Relaxed structures from a DFT study of OH on Se's site in free-standing monolayer InSe

They can include metastable forms and reference structures, such as a clean host or a free molecule. Learned potentials proposed many of the starting structures, and made any amorphous part.

A slab (HIn72OSe71, charge +2, net moment 1 μB), relaxed in r2SCAN+rVV10:
145
Lattice="24.0428 0 0 -12.0214 20.8217 0 0 0 21" pbc="T T F"
Se 0.001 2.314 7.603
Se 4.041 2.307 7.802
Se 20.006 2.306 7.801
Se -2.011 5.816 7.8
Se 2.016 5.816 7.802
Se 0.003 9.276 7.839
Se -9.993 19.641 7.799
Se 9.997 19.642 7.799
Se -5.989 19.655 7.84
Se 5.995 19.655 7.84
Se 8.019 2.322 7.883
Se 12.025 2.325 7.898
Se 16.031 2.321 7.884
Se 6.019 5.788 7.876
Se 10.018 5.78 7.93
Se 14.031 5.78 7.933
Se 18.03 5.788 7.877
Se -4.01 9.252 7.882
Se 4.017 9.252 7.882
Se 8.012 9.254 7.929
Se 16.038 9.254 7.932
Se -6.016 12.72 7.896
Se -2.01 12.721 7.903
Se 2.017 12.721 7.904
Se 6.023 12.72 7.897
Se 10.019 12.73 7.929
Se 14.031 12.73 7.93
Se -8.017 16.191 7.881
Se -4.012 16.188 7.904
Se 0.004 16.196 7.95
Se 4.018 16.189 7.902
Se 8.022 16.191 7.882
Se 12.025 16.189 7.874
Se -1.998 19.677 7.905
Se 2.005 19.677 7.903
Se 12.025 9.255 7.98
In 0.002 0.042 8.922
In -1.965 3.45 8.925
In 1.968 3.449 8.923
In 6.009 3.474 9.141
In 18.041 3.474 9.141
In -4.004 6.936 9.141
In 4.011 6.936 9.141
In 0.002 6.956 9.079
In -10.02 17.355 9.139
In 10.026 17.355 9.138
In -8 20.814 9.078
In 8.004 20.815 9.08
In 8.001 0.009 9.151
In 12.026 0.018 9.174
In 16.047 0.008 9.152
In 10.017 3.457 9.187
In 14.032 3.456 9.187
In 8.005 6.934 9.185
In 12.024 6.918 9.201
In 16.045 6.934 9.187
In -5.991 10.416 9.186
In -1.999 10.394 9.151
In 2.006 10.394 9.15
In 5.999 10.415 9.186
In 10 10.423 9.2
In 14.048 10.423 9.2
In -7.999 13.893 9.185
In -4.019 13.873 9.172
In 0.003 13.856 9.163
In 4.025 13.874 9.172
In 8.007 13.893 9.185
In 12.024 13.896 9.184
In -6.022 17.362 9.15
In -2.023 17.365 9.163
In 2.03 17.366 9.164
In 6.028 17.362 9.151
In 0.001 0.055 11.714
In -1.952 3.441 11.716
In 1.956 3.443 11.716
In 4.01 0.001 11.86
In 7.989 0.012 11.937
In 16.059 0.011 11.938
In 20.037 0 11.861
In 5.968 3.474 11.931
In 18.081 3.474 11.931
In -3.983 6.9 11.93
In 0.003 6.942 11.86
In 3.99 6.9 11.93
In -1.995 10.382 11.937
In 2.002 10.381 11.936
In -10.04 17.391 11.929
In -6.031 17.371 11.936
In 6.036 17.371 11.937
In 10.046 17.391 11.927
In 12.026 0.019 11.96
In 10.003 3.454 11.974
In 14.046 3.453 11.975
In 7.995 6.929 11.974
In 12.024 6.915 11.992
In 16.055 6.928 11.976
In -5.982 10.405 11.973
In 5.99 10.404 11.973
In 9.998 10.425 11.991
In 14.051 10.425 11.992
In -8.005 13.907 11.972
In -4.02 13.872 11.959
In 0.003 13.852 11.956
In 4.026 13.873 11.959
In 8.012 13.906 11.972
In 12.024 13.908 11.973
In -2.026 17.367 11.956
In 2.034 17.368 11.956
O -0.007 2.311 12.426
Se 3.866 2.317 13.125
Se 20.181 2.317 13.125
Se -1.932 5.659 13.124
Se 1.937 5.659 13.125
Se -10.089 19.788 13.124
Se 10.094 19.786 13.125
Se 7.958 2.316 13.224
Se 16.091 2.315 13.224
Se 5.978 5.764 13.233
Se 10.002 5.772 13.243
Se 14.046 5.772 13.242
Se 18.072 5.764 13.233
Se -3.975 9.203 13.224
Se 0.003 9.206 13.205
Se 3.982 9.203 13.223
Se 7.997 9.245 13.243
Se 16.053 9.246 13.241
Se 12.025 9.255 13.213
Se -2.007 12.7 13.21
Se 2.013 12.7 13.209
Se 6.018 12.723 13.25
Se 10.019 12.748 13.241
Se 14.031 12.748 13.24
Se -8.042 16.246 13.223
Se -4.029 16.202 13.209
Se 0.004 16.195 13.17
Se 4.035 16.202 13.211
Se 8.048 16.246 13.222
Se 12.024 16.237 13.231
Se -6.05 19.69 13.204
Se -2.019 19.684 13.21
Se 2.025 19.683 13.212
Se 6.056 19.689 13.206
Se 12.024 2.318 13.252
Se -6.011 12.724 13.251
H -0.012 2.31 13.397

A slab (HIn72OSe71, charge +1), relaxed in r2SCAN+rVV10:
145
Lattice="24.0428 0 0 -12.0214 20.8217 0 0 0 21" pbc="T T F"
Se 0 2.314 7.604
Se 4.04 2.305 7.801
Se 20.004 2.305 7.801
Se -2.012 5.816 7.801
Se 2.013 5.816 7.802
Se 0.001 9.281 7.834
Se -9.994 19.641 7.801
Se 9.995 19.641 7.801
Se -5.987 19.652 7.833
Se 5.988 19.651 7.833
Se 8.02 2.317 7.877
Se 12.022 2.318 7.89
Se 16.025 2.317 7.877
Se 6.022 5.79 7.866
Se 10.021 5.786 7.896
Se 14.023 5.786 7.896
Se 18.023 5.79 7.867
Se -4.011 9.257 7.877
Se 4.013 9.257 7.878
Se 8.018 9.256 7.896
Se 12.022 9.254 7.903
Se 16.026 9.256 7.895
Se -6.014 12.722 7.889
Se -2.005 12.73 7.871
Se 2.007 12.73 7.871
Se 6.015 12.722 7.89
Se 10.019 12.721 7.896
Se 14.025 12.721 7.895
Se -8.014 16.189 7.877
Se -4.003 16.19 7.871
Se 0.001 16.195 7.873
Se 4.004 16.19 7.871
Se 8.015 16.189 7.877
Se 12.022 16.182 7.866
Se -1.997 19.664 7.871
Se 1.998 19.664 7.871
In 0 0.04 8.923
In -1.968 3.45 8.923
In 1.969 3.45 8.923
In 6.015 3.477 9.13
In 18.029 3.477 9.13
In 4.016 6.94 9.131
In 20.029 6.94 9.131
In 0.001 6.966 9.076
In -2.001 10.418 9.138
In 2.002 10.418 9.138
In 0.001 13.883 9.149
In -6.002 17.35 9.137
In 6.004 17.35 9.138
In 10.023 17.345 9.129
In 14.022 17.345 9.13
In -2.001 17.35 9.149
In 2.003 17.351 9.149
In -7.992 20.809 9.076
In -4.001 20.816 9.137
In 4.002 20.816 9.138
In 7.993 20.809 9.077
In 12.022 -0.001 9.155
In 10.021 3.472 9.167
In 14.024 3.472 9.167
In 8.02 6.943 9.166
In 12.022 6.942 9.177
In 16.024 6.943 9.166
In -6.012 10.412 9.167
In 6.014 10.412 9.167
In 10.02 10.41 9.178
In 14.025 10.41 9.177
In -8.014 13.879 9.166
In -4.006 13.882 9.155
In 4.007 13.881 9.155
In 8.015 13.879 9.167
In 12.022 13.875 9.166
In 0.001 0.055 11.713
In -1.955 3.443 11.714
In 1.956 3.442 11.713
In 12.022 0 11.94
In 5.974 3.477 11.919
In 18.07 3.476 11.918
In 3.995 6.905 11.919
In 20.05 6.906 11.919
In 0.001 6.952 11.857
In -1.997 10.407 11.924
In 1.998 10.407 11.924
In -4.006 13.881 11.94
In 0.001 13.88 11.935
In 4.008 13.881 11.94
In -6.01 17.359 11.923
In -2.004 17.352 11.935
In 2.006 17.352 11.935
In 6.012 17.358 11.923
In 10.042 17.38 11.918
In 14.002 17.38 11.918
In -8.003 20.816 11.856
In -4.013 20.819 11.923
In 4.014 20.819 11.923
In 8.005 20.815 11.857
In 10.007 3.47 11.953
In 14.038 3.47 11.953
In 8.01 6.938 11.953
In 12.022 6.939 11.964
In 16.034 6.938 11.953
In -6.003 10.401 11.953
In 6.005 10.401 11.954
In 10.017 10.412 11.964
In 14.028 10.412 11.964
In -8.019 13.892 11.953
In 8.02 13.892 11.954
In 12.022 13.886 11.952
O 0.001 2.313 12.425
Se 3.87 2.316 13.115
Se 20.174 2.316 13.115
Se -1.936 5.663 13.115
Se 1.938 5.663 13.115
Se -10.088 19.783 13.114
Se 10.09 19.782 13.114
Se 7.965 2.312 13.199
Se 12.022 2.312 13.22
Se 16.079 2.312 13.2
Se 5.986 5.769 13.215
Se 10.009 5.779 13.232
Se 14.035 5.779 13.232
Se 18.058 5.769 13.214
Se -3.98 9.212 13.2
Se 0.001 9.218 13.192
Se 3.982 9.212 13.2
Se 8.006 9.248 13.233
Se 16.038 9.248 13.232
Se 12.022 9.254 13.238
Se -6.009 12.725 13.22
Se -2.002 12.713 13.209
Se 2.003 12.713 13.209
Se 6.011 12.725 13.22
Se 10.02 12.735 13.232
Se 14.025 12.735 13.232
Se -8.037 16.239 13.199
Se -4.016 16.202 13.209
Se 0.001 16.195 13.21
Se 4.017 16.202 13.209
Se 8.038 16.239 13.2
Se 12.022 16.224 13.214
Se -6.041 19.683 13.192
Se -2.014 19.67 13.209
Se 2.015 19.67 13.209
Se 6.042 19.683 13.192
H 0.002 2.312 13.396

A slab (HIn72OSe71, net moment 1 μB), relaxed in r2SCAN+rVV10:
145
Lattice="24.0428 0 0 -12.0214 20.8217 0 0 0 21" pbc="T T F"
Se -0.037 2.342 7.505
Se 19.982 2.279 7.509
Se -1.996 5.853 7.501
Se 4.016 2.309 7.613
Se 8.016 2.314 7.631
Se 12.018 2.314 7.629
Se 16.013 2.311 7.613
Se 2.011 5.784 7.618
Se 6.015 5.789 7.636
Se 10.018 5.788 7.641
Se 14.021 5.788 7.625
Se 18.029 5.791 7.596
Se -4.01 9.272 7.615
Se 0.013 9.272 7.611
Se 12.021 9.261 7.643
Se 16.027 9.264 7.627
Se -6.01 12.733 7.634
Se -1.995 12.731 7.627
Se 2.017 12.725 7.637
Se 14.025 12.734 7.646
Se -8.012 16.202 7.637
Se -3.998 16.193 7.631
Se 0.01 16.192 7.634
Se 4.016 16.188 7.637
Se 12.022 16.201 7.643
Se -10.006 19.67 7.615
Se -5.993 19.659 7.616
Se -1.994 19.662 7.631
Se 2.005 19.66 7.628
Se 6.006 19.652 7.616
Se 10.022 19.672 7.626
Se 4.017 9.246 7.652
Se 8.019 9.258 7.652
Se 6.023 12.724 7.658
Se 10.022 12.73 7.654
Se 8.032 16.202 7.657
In 0.005 0.072 8.822
In 1.952 3.44 8.817
In 21.963 3.521 8.777
In 12.029 0.001 8.905
In 16.033 0.001 8.893
In 20.024 0.021 8.869
In 6.011 3.472 8.899
In 10.02 3.47 8.909
In 14.024 3.473 8.9
In 18.044 3.465 8.854
In -3.989 6.936 8.855
In -0.017 6.945 8.859
In 4.005 6.928 8.918
In 8.017 6.942 8.92
In 12.026 6.944 8.912
In 16.035 6.943 8.889
In -6.008 10.415 8.904
In -1.998 10.412 8.892
In 2.007 10.412 8.91
In 6.015 10.409 8.931
In 10.022 10.415 8.927
In 14.03 10.415 8.914
In -8.009 13.888 8.915
In -3.999 13.879 8.906
In 0.008 13.878 8.909
In 4.012 13.882 8.922
In 8.023 13.889 8.934
In 12.026 13.89 8.924
In -1.994 17.349 8.907
In 2.013 17.35 8.909
In -10.016 17.363 8.905
In -5.999 17.352 8.903
In 6.012 17.354 8.912
In 10.032 17.373 8.926
In -7.996 20.817 8.884
In -3.998 20.819 8.901
In 0.052 0.11 11.61
In -1.856 3.349 11.599
In 1.983 3.385 11.605
In 18.07 3.469 11.641
In -3.972 6.894 11.643
In -0.02 6.905 11.645
In 12.037 0 11.69
In 16.046 0.006 11.679
In 20.045 0.036 11.656
In 6.026 3.473 11.684
In 10.028 3.468 11.694
In 14.039 3.47 11.685
In 3.987 6.892 11.705
In 8.015 6.941 11.705
In 12.029 6.942 11.697
In 16.04 6.94 11.673
In -5.996 10.398 11.688
In -1.994 10.392 11.677
In 2.002 10.394 11.693
In 6.008 10.4 11.717
In 10.022 10.416 11.712
In 14.033 10.414 11.699
In -8.003 13.883 11.7
In -3.995 13.87 11.691
In 0.01 13.871 11.694
In 4.012 13.879 11.706
In 8.027 13.9 11.719
In 12.026 13.894 11.71
In -5.995 17.346 11.688
In -1.99 17.346 11.691
In 2.018 17.35 11.694
In -10.014 17.359 11.69
In 6.022 17.362 11.696
In 10.053 17.411 11.713
In -7.983 20.809 11.667
In -3.992 20.817 11.686
O 0.489 2.065 12.557
Se 3.997 2.309 12.929
Se 16.058 2.322 12.94
Se 20.085 2.339 12.916
Se -1.982 5.693 12.9
Se 1.952 5.677 12.922
Se 18.052 5.776 12.924
Se -3.99 9.216 12.937
Se 0.002 9.21 12.946
Se -10.026 19.704 12.925
Se 10.084 19.781 12.928
Se 8.019 2.308 12.964
Se 12.034 2.314 12.965
Se 6.01 5.772 12.979
Se 10.024 5.781 12.971
Se 14.04 5.784 12.959
Se 3.995 9.217 12.971
Se 16.038 9.248 12.962
Se 8.019 9.251 12.987
Se 12.03 9.255 12.976
Se -5.999 12.716 12.966
Se -1.993 12.704 12.962
Se 2.009 12.708 12.973
Se 6.019 12.725 12.982
Se 10.028 12.732 12.989
Se 14.033 12.731 12.975
Se -8.007 16.207 12.966
Se -3.995 16.187 12.965
Se 0.013 16.188 12.967
Se 4.022 16.197 12.975
Se 8.043 16.235 12.973
Se 12.034 16.216 12.984
Se -5.997 19.661 12.965
Se -1.99 19.662 12.964
Se 2.023 19.668 12.961
Se 6.04 19.683 12.952
H 0.696 1.951 13.499

A slab (HIn72OSe71, net moment 1 μB), relaxed in r2SCAN+rVV10:
145
Lattice="24.0428 0 0 -12.0214 20.8217 0 0 0 21" pbc="T T F"
Se 0.001 2.314 7.56
Se 4.035 2.297 7.668
Se 8.016 2.316 7.741
Se 12.022 2.316 7.746
Se 16.028 2.316 7.738
Se 20.01 2.298 7.666
Se -2.002 5.814 7.667
Se 2.004 5.815 7.667
Se 6.015 5.785 7.728
Se 10.019 5.784 7.747
Se 14.025 5.784 7.746
Se 18.029 5.786 7.726
Se -4.009 9.254 7.739
Se 0.001 9.278 7.707
Se 4.011 9.254 7.74
Se 8.016 9.254 7.747
Se 12.022 9.254 7.75
Se 16.028 9.255 7.746
Se -6.012 12.723 7.747
Se -2.005 12.73 7.734
Se 2.006 12.729 7.733
Se 6.014 12.723 7.746
Se 10.019 12.723 7.746
Se 14.026 12.723 7.747
Se -8.015 16.193 7.741
Se -4.003 16.191 7.735
Se 0 16.195 7.736
Se 4.004 16.19 7.733
Se 8.017 16.192 7.739
Se 12.023 16.191 7.727
Se -9.99 19.65 7.669
Se 9.992 19.65 7.667
Se -5.989 19.653 7.708
Se -1.998 19.664 7.735
Se 1.998 19.664 7.733
Se 5.991 19.653 7.706
In 0 0.02 8.864
In -1.986 3.46 8.864
In 1.988 3.461 8.864
In 12.022 0 9.015
In 5.998 3.469 8.997
In 10.017 3.47 9.022
In 14.027 3.47 9.021
In 18.046 3.469 8.993
In -3.999 6.93 8.994
In 4 6.93 8.995
In 8.013 6.939 9.016
In 12.022 6.94 9.023
In 16.031 6.939 9.015
In 0.001 6.955 8.952
In -6.009 10.41 9.021
In -2.001 10.415 9.003
In 2.002 10.415 9.003
In 6.011 10.41 9.022
In 10.018 10.411 9.024
In 14.026 10.411 9.023
In -8.014 13.882 9.022
In -4.006 13.881 9.015
In 0.001 13.882 9.01
In 4.008 13.881 9.014
In 8.016 13.882 9.021
In 12.022 13.883 9.016
In -10.022 17.363 8.997
In -6.005 17.351 9.004
In -2.002 17.351 9.011
In 2.004 17.351 9.01
In 6.007 17.351 9.002
In 10.024 17.363 8.994
In -8.001 20.814 8.955
In -4.004 20.818 9.004
In 4.005 20.818 9.002
In 8.002 20.814 8.952
In 4.006 0.002 11.739
In 20.039 0.002 11.736
In 0.001 0.116 11.663
In -1.902 3.413 11.663
In 1.902 3.411 11.663
In 0.001 6.937 11.737
In 8.008 0 11.79
In 12.022 0 11.8
In 16.036 0 11.787
In 5.971 3.466 11.785
In 10.008 3.467 11.808
In 14.036 3.467 11.807
In 18.072 3.466 11.781
In -3.983 6.909 11.782
In 3.984 6.908 11.784
In 8.007 6.936 11.802
In 12.022 6.938 11.809
In 16.037 6.936 11.801
In -6.002 10.404 11.807
In -1.999 10.405 11.788
In 2.001 10.405 11.788
In 6.003 10.404 11.808
In 10.017 10.412 11.809
In 14.028 10.412 11.809
In -8.016 13.892 11.808
In -4.007 13.881 11.8
In 0.001 13.879 11.796
In 4.008 13.881 11.799
In 8.017 13.892 11.807
In 12.022 13.89 11.802
In -10.033 17.387 11.785
In -6.013 17.358 11.79
In -2.004 17.352 11.797
In 2.006 17.352 11.795
In 6.015 17.357 11.787
In 10.035 17.388 11.782
O -0.002 2.313 12.464
Se 3.902 2.318 13.004
Se 20.141 2.317 13.002
Se -1.954 5.692 13.003
Se 1.955 5.691 13.003
Se -10.072 19.754 13.004
Se 10.074 19.753 13.002
Se 7.982 2.313 13.063
Se 12.023 2.313 13.077
Se 16.063 2.313 13.061
Se 5.991 5.772 13.066
Se 10.012 5.782 13.08
Se 14.033 5.782 13.08
Se 18.053 5.772 13.064
Se -3.989 9.226 13.062
Se 0.001 9.225 13.053
Se 3.99 9.226 13.062
Se 8.01 9.249 13.08
Se 16.034 9.249 13.08
Se 12.022 9.254 13.083
Se -6.009 12.724 13.077
Se -2.001 12.716 13.07
Se 2.003 12.716 13.069
Se 6.011 12.725 13.077
Se 10.02 12.731 13.08
Se 14.024 12.731 13.08
Se -8.029 16.223 13.064
Se -4.012 16.199 13.071
Se 0.001 16.195 13.07
Se 4.015 16.2 13.069
Se 8.031 16.224 13.062
Se 12.021 16.218 13.065
Se -6.035 19.68 13.055
Se -2.01 19.668 13.07
Se 2.012 19.668 13.069
Se 6.037 19.68 13.052
H -0.002 2.313 13.44

A slab (HIn72OSe71, net moment 1 μB), relaxed in HSE06:
145
Lattice="24.2335 0 0 -12.1167 20.9868 0 0 0 21" pbc="T T F"
Se 0.001 2.333 7.585
Se 4.068 2.317 7.704
Se 20.166 2.318 7.699
Se -2.021 5.862 7.702
Se 2.021 5.862 7.703
Se 0 9.352 7.742
Se -10.07 19.804 7.704
Se -6.037 19.809 7.743
Se 6.037 19.809 7.739
Se 10.071 19.804 7.701
Se 8.081 2.334 7.775
Se 12.117 2.335 7.781
Se 16.152 2.335 7.772
Se 6.064 5.833 7.764
Se 10.099 5.831 7.783
Se 14.135 5.831 7.782
Se 18.17 5.833 7.761
Se -4.042 9.33 7.773
Se 4.043 9.329 7.773
Se 8.08 9.328 7.782
Se 12.117 9.328 7.786
Se 16.155 9.329 7.782
Se -6.06 12.824 7.781
Se -2.021 12.831 7.768
Se 2.022 12.831 7.767
Se 6.061 12.824 7.78
Se 10.098 12.823 7.781
Se 14.137 12.823 7.782
Se -8.077 16.319 7.774
Se -4.035 16.319 7.769
Se 0 16.323 7.77
Se 4.035 16.319 7.767
Se 8.078 16.319 7.771
Se 12.118 16.317 7.761
Se -2.014 19.82 7.769
Se 2.013 19.82 7.767
In -0.001 0.022 8.868
In -2.002 3.487 8.867
In 2.002 3.488 8.871
In 12.117 0 9.028
In 6.05 3.497 9.009
In 10.097 3.499 9.036
In 14.137 3.499 9.035
In 18.184 3.497 9.005
In -4.034 6.989 9.006
In 0 7.011 8.965
In 4.034 6.988 9.008
In 8.078 6.995 9.031
In 12.117 6.996 9.038
In 16.157 6.996 9.03
In -6.058 10.493 9.035
In -2.018 10.499 9.015
In 2.019 10.499 9.015
In 6.059 10.493 9.035
In 10.098 10.493 9.038
In 14.137 10.493 9.038
In -8.078 13.991 9.035
In -4.038 13.992 9.028
In 0.001 13.992 9.023
In 4.039 13.992 9.027
In 8.079 13.991 9.033
In 12.117 13.992 9.029
In -10.101 17.496 9.007
In -6.053 17.488 9.017
In -2.018 17.489 9.024
In 2.019 17.489 9.022
In 6.054 17.488 9.013
In 10.101 17.496 9.004
In -8.064 20.979 8.967
In -4.035 20.984 9.017
In 4.035 20.984 9.013
In 8.064 20.979 8.961
In -0.001 0.101 11.681
In -1.931 3.446 11.681
In 1.925 3.444 11.686
In 4.035 0.004 11.766
In 8.072 0 11.817
In 12.117 0 11.828
In 16.162 0 11.813
In 20.198 0.003 11.76
In 6.023 3.494 11.812
In 10.088 3.495 11.837
In 14.145 3.495 11.835
In 18.211 3.494 11.808
In -4.018 6.967 11.809
In 0.001 6.99 11.764
In 4.018 6.966 11.811
In 8.071 6.992 11.831
In 12.117 6.994 11.838
In 16.163 6.992 11.83
In -6.05 10.488 11.836
In -2.015 10.488 11.815
In 2.017 10.488 11.815
In 6.051 10.487 11.835
In 10.096 10.494 11.838
In 14.138 10.495 11.838
In -8.079 14.001 11.836
In -4.038 13.992 11.828
In 0.001 13.99 11.823
In 4.039 13.991 11.826
In 8.08 14.001 11.834
In 12.117 13.999 11.829
In -10.111 17.521 11.81
In -6.061 17.496 11.816
In -2.021 17.491 11.824
In 2.022 17.49 11.822
In 6.062 17.495 11.812
In 10.112 17.521 11.807
O -0.01 2.319 12.444
Se 3.937 2.336 13.009
Se 20.295 2.335 13.005
Se -1.972 5.74 13.007
Se 1.972 5.74 13.009
Se -10.152 19.906 13.007
Se 10.15 19.906 13.005
Se 8.047 2.331 13.07
Se 12.117 2.33 13.084
Se 16.188 2.33 13.067
Se 6.038 5.818 13.071
Se 10.091 5.828 13.088
Se 14.143 5.828 13.087
Se 18.196 5.818 13.07
Se -4.021 9.301 13.068
Se 0.001 9.297 13.056
Se 4.023 9.301 13.068
Se 8.073 9.323 13.087
Se 12.117 9.328 13.09
Se 16.161 9.323 13.087
Se -6.056 12.826 13.084
Se -2.017 12.818 13.075
Se 2.019 12.818 13.075
Se 6.057 12.827 13.082
Se 10.099 12.833 13.086
Se 14.135 12.833 13.087
Se -4.044 16.329 13.076
Se 0.001 16.323 13.075
Se 4.046 16.329 13.074
Se 12.116 16.346 13.069
Se -8.092 16.351 13.069
Se 8.092 16.351 13.066
Se -6.084 19.836 13.059
Se -2.026 19.824 13.076
Se 2.028 19.824 13.074
Se 6.084 19.836 13.054
H -0.015 2.316 13.415

A slab (HIn72OSe71, charge -1), relaxed in r2SCAN+rVV10:
145
Lattice="24.0428 0 0 -12.0214 20.8217 0 0 0 21" pbc="T T F"
Se 19.972 2.267 7.399
Se -2 5.833 7.399
Se -0.058 2.349 7.529
Se 8.011 2.31 7.534
Se 12.007 2.308 7.522
Se 15.991 2.3 7.502
Se 10.018 5.795 7.543
Se 14.019 5.793 7.522
Se 18.029 5.787 7.504
Se 0.009 9.246 7.543
Se -4.017 9.261 7.539
Se 16.024 9.271 7.539
Se -2.007 12.718 7.547
Se 1.986 19.647 7.534
Se 5.998 19.649 7.538
Se -6.014 19.668 7.548
Se -2.015 19.657 7.549
Se 3.979 2.327 7.611
Se 2.013 5.742 7.6
Se 6.014 5.801 7.551
Se 4.012 9.239 7.575
Se 8.02 9.271 7.561
Se 12.021 9.275 7.551
Se -6.023 12.733 7.561
Se 2.005 12.709 7.561
Se 6.017 12.729 7.574
Se 10.021 12.748 7.57
Se 14.018 12.749 7.568
Se -8.03 16.216 7.57
Se -4.016 16.19 7.553
Se -0.007 16.18 7.551
Se 4.002 16.18 7.554
Se 8.027 16.215 7.58
Se 12.013 16.227 7.574
Se -10.03 19.701 7.57
Se 10.036 19.708 7.581
In 18.044 3.44 8.737
In 8.003 0.001 8.823
In 12.015 -0.002 8.808
In 20.023 0.036 8.804
In 6.013 3.48 8.812
In 10.014 3.471 8.804
In 14.016 3.471 8.79
In 21.897 3.536 8.801
In -3.968 6.908 8.767
In -0.041 6.904 8.789
In 16.04 6.939 8.791
In 8.017 6.951 8.826
In 12.029 6.951 8.811
In -6.009 10.41 8.825
In -2.003 10.393 8.812
In 1.997 10.392 8.836
In 6.01 10.412 8.843
In 10.023 10.432 8.835
In 14.03 10.428 8.826
In -8.017 13.905 8.842
In -4.008 13.875 8.827
In -0.005 13.866 8.827
In 4.001 13.875 8.838
In 8.018 13.905 8.849
In 12.021 13.921 8.846
In -2.01 17.343 8.823
In 1.998 17.342 8.821
In -6.015 17.361 8.831
In 6.002 17.356 8.83
In 3.998 20.818 8.795
In 0.008 0.078 8.929
In 1.899 3.416 8.871
In 4.001 6.921 8.854
In -10.03 17.403 8.85
In 10.023 17.415 8.857
In -8.02 20.815 8.851
In 18.045 3.446 11.523
In 16.012 -0.002 11.581
In 19.996 0.016 11.603
In 22.221 3.092 11.579
In 6.111 3.495 11.587
In 10.051 3.472 11.587
In 14.031 3.47 11.572
In -3.918 6.807 11.558
In -0.023 6.839 11.579
In 4.011 6.906 11.638
In 16.053 6.938 11.573
In 8.033 6.959 11.61
In 12.041 6.954 11.594
In -5.986 10.377 11.609
In -1.999 10.362 11.596
In 1.99 10.366 11.619
In 6.011 10.411 11.628
In 10.029 10.438 11.619
In 14.039 10.429 11.611
In -8.015 13.909 11.627
In -4.004 13.861 11.611
In -0.007 13.852 11.612
In 3.996 13.864 11.622
In 8.022 13.918 11.633
In 12.024 13.932 11.63
In -2.009 17.336 11.608
In 1.997 17.337 11.606
In 5.999 17.349 11.612
In -6.014 17.355 11.617
In -10.053 17.46 11.635
In 10.044 17.463 11.643
In -8.037 20.813 11.635
In -4.016 20.819 11.61
In -0.005 20.818 11.593
In -0.193 0.575 11.715
In 2.065 3.399 11.673
Se 16.022 2.317 12.834
Se -1.953 5.553 12.795
Se 18.049 5.756 12.815
Se -3.986 9.162 12.839
Se -10.132 19.791 12.825
O 0.915 2.092 12.918
Se 4.162 2.325 12.88
Se 8.076 2.312 12.885
Se 12.04 2.312 12.866
Se 19.974 2.316 12.857
Se 1.999 5.74 12.898
Se 6.05 5.791 12.898
Se 10.041 5.788 12.866
Se 14.043 5.785 12.852
Se -0.01 9.174 12.861
Se 4.01 9.236 12.897
Se 16.034 9.243 12.873
Se 8.031 9.268 12.894
Se 12.033 9.264 12.88
Se -6.01 12.706 12.879
Se -2.006 12.682 12.879
Se 1.993 12.69 12.889
Se 6.015 12.731 12.895
Se 10.026 12.747 12.9
Se 14.024 12.741 12.892
Se -8.037 16.234 12.883
Se -4.009 16.177 12.884
Se -0.007 16.173 12.88
Se 3.994 16.179 12.889
Se 8.026 16.239 12.888
Se 12.018 16.239 12.911
Se -6.005 19.66 12.897
Se -2.004 19.655 12.872
Se 1.99 19.656 12.868
Se 5.971 19.657 12.874
Se 10.01 19.777 12.902
H 1.505 1.737 13.601
